Relaxed structures from a DFT study of MeNH2 adsorbed on bare anatase TiO2(101)

They can include metastable forms and reference structures, such as a clean host or a free molecule. Learned potentials proposed many of the starting structures, and made any amorphous part.

A slab (CH5NO96Ti48), relaxed in r2SCAN+rVV10 with the first 36 atoms held:
151
Lattice="11.3252 0 0 0 10.2475 0 0 0 30" pbc="T T F"
O 3.773 1.525 5
O 7.548 1.525 5
O 11.323 1.525 5
O 1.885 6.649 5
O 5.661 6.649 5
O 9.436 6.649 5
O 1.886 3.627 5.66
O 5.661 3.627 5.66
O 9.436 3.627 5.66
O 3.773 8.751 5.66
O 7.548 8.751 5.66
O 11.323 8.751 5.66
Ti 3.774 3.12 5.878
Ti 7.549 3.12 5.878
Ti 11.324 3.12 5.878
Ti 1.886 8.243 5.878
Ti 5.661 8.243 5.878
Ti 9.436 8.243 5.878
Ti 3.773 0.345 6.408
Ti 7.548 0.345 6.408
Ti 11.323 0.345 6.408
O 3.773 5.083 6.402
O 7.548 5.083 6.402
O 11.323 5.083 6.402
Ti 1.885 5.469 6.408
Ti 5.66 5.469 6.408
Ti 9.435 5.469 6.408
O 1.886 10.207 6.402
O 5.661 10.207 6.402
O 9.436 10.207 6.402
O 3.773 2.171 7.378
O 7.549 2.171 7.378
O 11.324 2.171 7.378
O 1.886 7.295 7.378
O 5.661 7.295 7.378
O 9.436 7.295 7.378
O 3.773 10.166 8.45
O 7.549 10.166 8.45
O 11.323 10.165 8.449
O 1.887 5.038 8.452
O 5.661 5.035 8.459
O 9.434 5.039 8.451
Ti 3.775 1.672 9.32
Ti 7.547 1.672 9.32
Ti 11.324 1.672 9.32
Ti 1.886 6.793 9.322
Ti 5.661 6.778 9.32
Ti 9.436 6.793 9.322
O 1.886 2.071 9.371
O 5.661 2.071 9.373
O 9.436 2.071 9.371
O 3.774 7.19 9.371
O 7.548 7.19 9.371
O 11.324 7.192 9.368
O 11.324 3.565 9.948
O 1.886 8.688 9.938
O 5.661 8.688 9.934
O 9.435 8.688 9.938
O 3.774 3.564 9.952
O 7.548 3.564 9.951
Ti 5.661 3.947 10.02
Ti 1.886 3.952 9.992
Ti 9.435 3.952 9.992
Ti 3.778 9.071 9.984
Ti 7.544 9.071 9.984
Ti 11.324 9.073 9.984
O -0.001 0.608 10.841
O 3.778 0.61 10.844
O 7.543 0.61 10.844
O 1.884 5.733 10.845
O 5.661 5.73 10.85
O 9.438 5.732 10.844
O 3.776 8.652 11.949
O 7.546 8.653 11.949
O 1.89 3.529 11.964
O 5.662 3.52 11.99
O 9.431 3.529 11.964
O 11.324 8.652 11.953
Ti 3.777 0.195 12.8
Ti 7.546 0.195 12.801
Ti 11.324 0.19 12.805
Ti 1.886 5.311 12.817
Ti 5.661 5.284 12.821
Ti 9.436 5.311 12.816
O 1.887 0.577 12.857
O 5.661 0.574 12.88
O 9.435 0.579 12.855
O 3.774 5.693 12.858
O 7.548 5.693 12.858
O 11.324 5.693 12.862
O -0.001 2.07 13.426
O 1.885 7.191 13.426
O 5.661 7.193 13.429
O 9.437 7.191 13.426
O 3.773 2.063 13.455
O 7.549 2.062 13.461
Ti 1.886 2.47 13.485
Ti 9.437 2.469 13.484
Ti 3.78 7.585 13.464
Ti 7.543 7.585 13.464
Ti 11.324 7.593 13.474
Ti 5.661 2.456 13.568
O 3.765 9.341 14.337
O 7.559 9.34 14.336
O 11.322 9.345 14.343
O 1.89 4.227 14.359
O 5.662 4.237 14.374
O 9.434 4.227 14.359
O 1.865 1.982 15.429
O 9.466 1.982 15.428
O 3.768 7.094 15.417
O 7.551 7.094 15.416
O 11.324 7.093 15.427
O 5.654 1.992 15.492
Ti 3.773 8.944 16.342
Ti 7.546 8.94 16.344
O 5.661 9.34 16.345
Ti 1.893 3.808 16.401
Ti 5.661 3.774 16.417
Ti 9.43 3.808 16.4
O 0 4.194 16.408
O 3.775 4.197 16.414
O 7.549 4.196 16.409
Ti 11.323 8.916 16.384
O 1.88 9.31 16.367
O 9.442 9.312 16.372
Ti 1.874 1.023 16.917
Ti 9.451 1.024 16.916
Ti 0 6.147 16.927
Ti 3.785 6.165 16.925
Ti 7.538 6.162 16.923
O 3.745 0.518 17.135
O 7.574 0.524 17.118
Ti 5.67 0.992 17.077
O -0.001 0.508 17.169
O 1.892 5.654 17.16
O 5.662 5.66 17.16
O 9.433 5.652 17.158
O 1.893 2.618 17.807
O 9.428 2.618 17.807
O 11.324 7.749 17.803
O 3.812 7.781 17.789
O 7.521 7.777 17.786
O 5.671 2.656 17.863
N 5.592 0.108 19.144
H 5.317 9.378 19.06
H 4.805 0.593 19.564
H 7.557 9.82 19.624
C 6.783 0.236 20.004
H 7.143 1.263 19.96
H 6.569 10.218 21.041

A slab (CH5NO96Ti48), relaxed in r2SCAN+rVV10 with the first 36 atoms held:
151
Lattice="11.3252 0 0 0 10.2475 0 0 0 30" pbc="T T F"
O 3.773 1.525 5
O 7.548 1.525 5
O 11.323 1.525 5
O 1.885 6.649 5
O 5.661 6.649 5
O 9.436 6.649 5
O 1.886 3.627 5.66
O 5.661 3.627 5.66
O 9.436 3.627 5.66
O 3.773 8.751 5.66
O 7.548 8.751 5.66
O 11.323 8.751 5.66
Ti 3.774 3.12 5.878
Ti 7.549 3.12 5.878
Ti 11.324 3.12 5.878
Ti 1.886 8.243 5.878
Ti 5.661 8.243 5.878
Ti 9.436 8.243 5.878
Ti 3.773 0.345 6.408
Ti 7.548 0.345 6.408
Ti 11.323 0.345 6.408
O 3.773 5.083 6.402
O 7.548 5.083 6.402
O 11.323 5.083 6.402
Ti 1.885 5.469 6.408
Ti 5.66 5.469 6.408
Ti 9.435 5.469 6.408
O 1.886 10.207 6.402
O 5.661 10.207 6.402
O 9.436 10.207 6.402
O 3.773 2.171 7.378
O 7.549 2.171 7.378
O 11.324 2.171 7.378
O 1.886 7.295 7.378
O 5.661 7.295 7.378
O 9.436 7.295 7.378
O 3.774 10.166 8.45
O 7.548 10.165 8.449
O 11.323 10.166 8.45
O 1.885 5.035 8.46
O 5.659 5.039 8.451
O 9.437 5.039 8.452
Ti 0 1.672 9.32
Ti 3.772 1.672 9.32
Ti 7.548 1.672 9.32
Ti 1.886 6.778 9.32
Ti 5.66 6.793 9.322
Ti 9.436 6.793 9.322
O 1.886 2.071 9.374
O 5.66 2.071 9.371
O 9.436 2.071 9.371
O -0.001 7.19 9.371
O 3.772 7.19 9.371
O 7.548 7.192 9.368
O 7.548 3.565 9.948
O 1.886 8.688 9.934
O 5.66 8.688 9.938
O 9.436 8.688 9.938
O 3.773 3.564 9.951
O 11.324 3.564 9.952
Ti 1.886 3.946 10.02
Ti 5.66 3.952 9.992
Ti 9.436 3.952 9.992
Ti 0.002 9.071 9.984
Ti 3.769 9.071 9.984
Ti 7.548 9.073 9.984
O 0.003 0.61 10.844
O 3.768 0.61 10.844
O 7.548 0.608 10.841
O 1.886 5.73 10.85
O 5.663 5.732 10.845
O 9.434 5.733 10.845
O 0.001 8.652 11.949
O 3.77 8.652 11.949
O 1.886 3.52 11.99
O 5.656 3.529 11.964
O 9.44 3.529 11.964
O 7.548 8.652 11.953
Ti 0.001 0.195 12.8
Ti 3.77 0.195 12.801
Ti 7.548 0.19 12.805
Ti 1.885 5.284 12.821
Ti 5.66 5.311 12.817
Ti 9.435 5.311 12.817
O 1.885 0.574 12.88
O 5.66 0.579 12.856
O 9.436 0.578 12.857
O 3.772 5.692 12.858
O 7.548 5.693 12.862
O 11.324 5.693 12.858
O 7.548 2.07 13.426
O 1.885 7.193 13.429
O 5.661 7.191 13.427
O 9.435 7.191 13.427
O 3.773 2.062 13.461
O 11.323 2.063 13.456
Ti 5.661 2.47 13.484
Ti 9.435 2.47 13.485
Ti 0.004 7.585 13.464
Ti 3.767 7.585 13.464
Ti 7.548 7.593 13.474
Ti 1.885 2.456 13.568
O 3.783 9.34 14.336
O 7.546 9.345 14.343
O 11.315 9.341 14.337
O 1.886 4.237 14.374
O 5.658 4.227 14.359
O 9.439 4.227 14.359
O 5.689 1.982 15.428
O 9.414 1.982 15.428
O 3.775 7.094 15.416
O 7.548 7.092 15.427
O 11.318 7.093 15.418
O 1.878 1.991 15.493
Ti 3.77 8.94 16.345
Ti 11.322 8.944 16.343
O 1.885 9.34 16.346
Ti 1.885 3.774 16.417
Ti 5.654 3.808 16.4
Ti 9.442 3.808 16.401
O -0.001 4.197 16.414
O 3.773 4.197 16.409
O 7.549 4.194 16.409
Ti 7.546 8.916 16.384
O 5.665 9.312 16.372
O 9.428 9.31 16.367
Ti 5.675 1.024 16.917
Ti 9.423 1.023 16.917
Ti 7.548 6.147 16.927
Ti 0.009 6.164 16.925
Ti 3.762 6.162 16.923
O 3.797 0.524 17.119
O 11.294 0.518 17.134
Ti 1.894 0.992 17.077
O 7.548 0.508 17.169
O 1.886 5.66 17.16
O 5.656 5.652 17.159
O 9.44 5.654 17.16
O 5.651 2.618 17.807
O 9.442 2.618 17.807
O 7.547 7.749 17.804
O 0.034 7.781 17.789
O 3.745 7.777 17.787
O 1.895 2.656 17.863
N 1.814 0.109 19.145
H 1.544 9.377 19.059
H 1.024 0.588 19.565
H 3.781 9.829 19.628
C 3.003 0.242 20.006
H 3.358 1.272 19.961
H 2.788 10.224 21.043

A slab (CH5NO96Ti48), relaxed in r2SCAN+rVV10 with the first 36 atoms held:
151
Lattice="11.3252 0 0 0 10.2475 0 0 0 30" pbc="T T F"
O 3.773 1.525 5
O 7.548 1.525 5
O 11.323 1.525 5
O 1.885 6.649 5
O 5.661 6.649 5
O 9.436 6.649 5
O 1.886 3.627 5.66
O 5.661 3.627 5.66
O 9.436 3.627 5.66
O 3.773 8.751 5.66
O 7.548 8.751 5.66
O 11.323 8.751 5.66
Ti 3.774 3.12 5.878
Ti 7.549 3.12 5.878
Ti 11.324 3.12 5.878
Ti 1.886 8.243 5.878
Ti 5.661 8.243 5.878
Ti 9.436 8.243 5.878
Ti 3.773 0.345 6.408
Ti 7.548 0.345 6.408
Ti 11.323 0.345 6.408
O 3.773 5.083 6.402
O 7.548 5.083 6.402
O 11.323 5.083 6.402
Ti 1.885 5.469 6.408
Ti 5.66 5.469 6.408
Ti 9.435 5.469 6.408
O 1.886 10.207 6.402
O 5.661 10.207 6.402
O 9.436 10.207 6.402
O 3.773 2.171 7.378
O 7.549 2.171 7.378
O 11.324 2.171 7.378
O 1.886 7.295 7.378
O 5.661 7.295 7.378
O 9.436 7.295 7.378
O 3.774 10.167 8.449
O 7.548 10.165 8.448
O 11.323 10.167 8.45
O 1.886 5.035 8.46
O 5.66 5.038 8.451
O 9.437 5.038 8.452
Ti 0 1.672 9.32
Ti 3.772 1.673 9.319
Ti 7.549 1.672 9.32
Ti 1.885 6.777 9.32
Ti 5.661 6.793 9.322
Ti 9.436 6.793 9.322
O 1.886 2.07 9.374
O 5.66 2.071 9.371
O 9.437 2.071 9.371
O -0.001 7.19 9.371
O 3.772 7.19 9.371
O 7.549 7.192 9.369
O 7.549 3.565 9.948
O 1.886 8.688 9.934
O 5.66 8.688 9.937
O 9.437 8.688 9.937
O -0.001 3.564 9.952
O 3.773 3.564 9.952
Ti 1.886 3.946 10.022
Ti 5.661 3.952 9.992
Ti 9.437 3.952 9.993
Ti 0.003 9.071 9.984
Ti 3.769 9.07 9.983
Ti 7.549 9.073 9.983
O 0.004 0.61 10.844
O 3.769 0.61 10.844
O 7.548 0.608 10.841
O 5.663 5.732 10.845
O 9.434 5.732 10.845
O 1.885 5.73 10.851
O 0.001 8.652 11.949
O 3.77 8.652 11.947
O 1.886 3.52 11.992
O 5.657 3.529 11.964
O 9.441 3.529 11.964
O 7.549 8.652 11.952
Ti 0.001 0.195 12.801
Ti 3.771 0.197 12.797
Ti 7.549 0.19 12.805
Ti 1.885 5.283 12.822
Ti 5.661 5.311 12.817
Ti 9.436 5.311 12.817
O 1.886 0.574 12.88
O 5.66 0.579 12.856
O 9.437 0.579 12.856
O -0.001 5.692 12.86
O 3.772 5.692 12.858
O 7.548 5.693 12.862
O 7.549 2.07 13.428
O 1.886 7.193 13.429
O 5.661 7.191 13.425
O 9.435 7.191 13.427
O 3.774 2.062 13.46
O 11.324 2.063 13.459
Ti 5.662 2.47 13.485
Ti 9.436 2.47 13.486
Ti 0.004 7.586 13.465
Ti 3.767 7.584 13.461
Ti 7.548 7.593 13.473
Ti 1.886 2.454 13.572
O 3.783 9.34 14.334
O 7.549 9.345 14.341
O 11.314 9.341 14.336
O 1.886 4.236 14.377
O 5.656 4.228 14.359
O 9.437 4.227 14.359
O 5.688 1.985 15.428
O 9.416 1.981 15.43
O 3.78 7.094 15.416
O 7.547 7.093 15.426
O 11.321 7.095 15.417
O 1.884 1.99 15.496
Ti 0.001 8.941 16.347
Ti 3.774 8.948 16.333
O 1.885 9.342 16.341
Ti 1.884 3.775 16.415
Ti 5.652 3.81 16.402
Ti 9.44 3.809 16.401
O 3.771 4.199 16.414
O 7.545 4.196 16.409
O 11.323 4.197 16.413
Ti 7.551 8.917 16.383
O 5.668 9.312 16.367
O 9.431 9.314 16.366
Ti 5.676 1.024 16.915
Ti 9.424 1.024 16.92
Ti 7.547 6.148 16.927
Ti 0.008 6.164 16.924
Ti 3.76 6.168 16.925
O 3.803 0.523 17.122
O 11.296 0.518 17.145
Ti 1.885 0.994 17.087
O 7.55 0.508 17.17
O 1.885 5.662 17.16
O 5.654 5.656 17.161
O 9.438 5.654 17.158
O 5.651 2.618 17.807
O 9.437 2.621 17.807
O 0.026 7.778 17.788
O 3.733 7.787 17.786
O 7.55 7.751 17.802
O 1.883 2.655 17.864
H 2.359 9.353 18.983
N 1.949 0.029 19.123
H 0.994 10.112 19.426
H 3.705 0.957 19.791
C 2.697 0.769 20.155
H 2.216 1.732 20.315
H 2.75 0.22 21.097

A slab (CH5NO96Ti48), relaxed in r2SCAN+rVV10 with the first 36 atoms held:
151
Lattice="11.3252 0 0 0 10.2475 0 0 0 30" pbc="T T F"
O 3.773 1.525 5
O 7.548 1.525 5
O 11.323 1.525 5
O 1.885 6.649 5
O 5.661 6.649 5
O 9.436 6.649 5
O 1.886 3.627 5.66
O 5.661 3.627 5.66
O 9.436 3.627 5.66
O 3.773 8.751 5.66
O 7.548 8.751 5.66
O 11.323 8.751 5.66
Ti 3.774 3.12 5.878
Ti 7.549 3.12 5.878
Ti 11.324 3.12 5.878
Ti 1.886 8.243 5.878
Ti 5.661 8.243 5.878
Ti 9.436 8.243 5.878
Ti 3.773 0.345 6.408
Ti 7.548 0.345 6.408
Ti 11.323 0.345 6.408
O 3.773 5.083 6.402
O 7.548 5.083 6.402
O 11.323 5.083 6.402
Ti 1.885 5.469 6.408
Ti 5.66 5.469 6.408
Ti 9.435 5.469 6.408
O 1.886 10.207 6.402
O 5.661 10.207 6.402
O 9.436 10.207 6.402
O 3.773 2.171 7.378
O 7.549 2.171 7.378
O 11.324 2.171 7.378
O 1.886 7.295 7.378
O 5.661 7.295 7.378
O 9.436 7.295 7.378
O 3.774 10.166 8.45
O 7.548 10.165 8.448
O 11.323 10.166 8.45
O 1.886 5.035 8.46
O 5.66 5.038 8.451
O 9.437 5.039 8.451
Ti 0 1.672 9.32
Ti 3.772 1.672 9.32
Ti 7.549 1.672 9.32
Ti 1.886 6.778 9.32
Ti 5.661 6.793 9.322
Ti 9.437 6.793 9.322
O 1.886 2.07 9.374
O 5.661 2.071 9.371
O 9.437 2.071 9.371
O -0.001 7.19 9.371
O 3.773 7.19 9.371
O 7.549 7.192 9.368
O 7.549 3.565 9.947
O 1.886 8.688 9.934
O 5.661 8.688 9.938
O 9.437 8.688 9.938
O -0.001 3.564 9.951
O 3.773 3.564 9.951
Ti 1.886 3.946 10.02
Ti 5.661 3.952 9.992
Ti 9.437 3.952 9.992
Ti 0.003 9.071 9.984
Ti 3.769 9.071 9.984
Ti 7.549 9.073 9.984
O 0.004 0.61 10.844
O 3.769 0.61 10.844
O 7.548 0.608 10.841
O 5.663 5.732 10.845
O 9.434 5.732 10.844
O 1.886 5.73 10.85
O 0.002 8.652 11.949
O 3.771 8.652 11.949
O 1.886 3.52 11.99
O 5.657 3.529 11.963
O 9.441 3.528 11.963
O 7.549 8.652 11.953
Ti 0.002 0.195 12.801
Ti 3.771 0.195 12.8
Ti 7.549 0.19 12.805
Ti 1.886 5.284 12.822
Ti 5.661 5.311 12.817
Ti 9.436 5.311 12.816
O 1.886 0.574 12.88
O 5.661 0.577 12.857
O 9.437 0.579 12.855
O -0.001 5.692 12.858
O 3.773 5.692 12.859
O 7.549 5.693 12.862
O 7.549 2.07 13.426
O 1.886 7.192 13.429
O 5.662 7.191 13.426
O 9.436 7.191 13.426
O 3.774 2.063 13.456
O 11.324 2.062 13.46
Ti 5.662 2.469 13.485
Ti 9.436 2.469 13.484
Ti 0.005 7.585 13.463
Ti 3.768 7.585 13.464
Ti 7.549 7.593 13.474
Ti 1.887 2.456 13.568
O 3.783 9.34 14.336
O 7.551 9.345 14.343
O 11.314 9.339 14.336
O 1.886 4.236 14.375
O 5.658 4.227 14.359
O 9.439 4.227 14.358
O 5.683 1.982 15.428
O 9.408 1.981 15.428
O 3.779 7.093 15.417
O 7.549 7.092 15.427
O 11.321 7.093 15.416
O 1.893 1.991 15.492
Ti 0.002 8.939 16.345
Ti 3.775 8.943 16.342
O 1.887 9.339 16.345
Ti 1.886 3.773 16.417
Ti 5.654 3.807 16.401
Ti 9.442 3.807 16.4
O 3.772 4.196 16.414
O 7.548 4.194 16.409
O 11.324 4.196 16.409
Ti 7.551 8.915 16.384
O 5.668 9.31 16.367
O 9.431 9.311 16.372
Ti 5.674 1.022 16.916
Ti 9.422 1.023 16.916
Ti 7.548 6.146 16.927
Ti 0.009 6.161 16.923
Ti 3.762 6.164 16.925
O 3.803 0.518 17.133
O 11.299 0.523 17.119
Ti 1.877 0.992 17.077
O 7.549 0.507 17.169
O 1.885 5.66 17.16
O 5.656 5.653 17.16
O 9.44 5.652 17.159
O 5.655 2.617 17.806
O 9.445 2.617 17.807
O 7.549 7.748 17.803
O 0.027 7.777 17.787
O 3.737 7.78 17.789
O 1.877 2.655 17.863
N 1.96 0.106 19.143
H 2.231 9.375 19.056
H 2.751 0.586 19.563
H 11.319 9.826 19.628
C 0.772 0.238 20.006
H 0.418 1.267 19.965
H 0.989 10.216 21.042
